Relaxed point defects in Sc6Hf2C7 (Fm-3m)

Each is one defect in a periodic cell, named by the atoms that it adds and removes. Nearby atoms may have rearranged, and its site needn't be the most stable one. Unless it was free, the lattice is the bulk crystal's, which may come from another functional.

One interstitial He atom (C28HeHf8Sc24, net moment 0.8 μB), relaxed in r2SCAN with the lattice free:
61
Lattice="0 9.3591 0 -9.3591 0 0 0 0 9.3591" pbc="T T T"
Sc -4.672 0.014 2.151
Sc -9.352 4.694 2.196
C -7.007 0.014 2.325
C -2.337 0.014 2.325
Hf -7.007 2.348 2.325
C -4.672 2.349 2.325
Hf -2.338 2.348 2.325
C -9.352 2.353 2.321
C -7.011 4.694 2.321
C -2.334 4.694 2.321
C -9.352 7.035 2.321
Hf -7.007 7.039 2.325
C -4.672 7.038 2.325
Hf -2.338 7.039 2.325
Sc -9.352 0.014 2.432
Sc -4.672 4.694 2.432
C -9.352 0.014 4.659
Sc -7.181 0.014 4.659
He -4.671 0.015 4.658
Sc -2.163 0.014 4.659
Sc -9.352 2.241 4.659
C -7.007 2.349 4.659
C -2.337 2.349 4.66
Sc -4.672 2.523 4.659
Sc -6.899 4.694 4.659
C -4.672 4.694 4.659
Sc -2.445 4.694 4.659
Sc -4.672 6.864 4.659
C -7.007 7.038 4.66
C -2.337 7.038 4.66
Sc -9.352 7.146 4.659
Sc -9.352 0.014 6.886
Sc -4.672 4.694 6.886
C -7.007 0.014 6.994
C -2.337 0.014 6.994
Hf -7.007 2.349 6.994
C -4.672 2.349 6.994
Hf -2.338 2.348 6.994
C -9.352 2.353 6.998
C -7.011 4.694 6.998
C -2.334 4.694 6.998
C -9.352 7.035 6.998
Hf -7.007 7.039 6.994
C -4.672 7.038 6.994
Hf -2.338 7.039 6.994
Sc -9.352 4.694 7.123
Sc -4.672 0.014 7.168
Sc -6.899 0.014 9.339
C -4.672 0.014 9.339
Sc -2.445 0.014 9.339
Sc -4.672 2.241 9.339
C -7.011 2.353 9.339
C -2.334 2.353 9.339
Sc -9.352 2.478 9.339
C -9.352 4.694 9.339
Sc -7.136 4.694 9.339
Sc -2.209 4.694 9.339
Sc -9.352 6.91 9.339
C -7.011 7.035 9.339
C -2.334 7.035 9.339
Sc -4.672 7.146 9.339
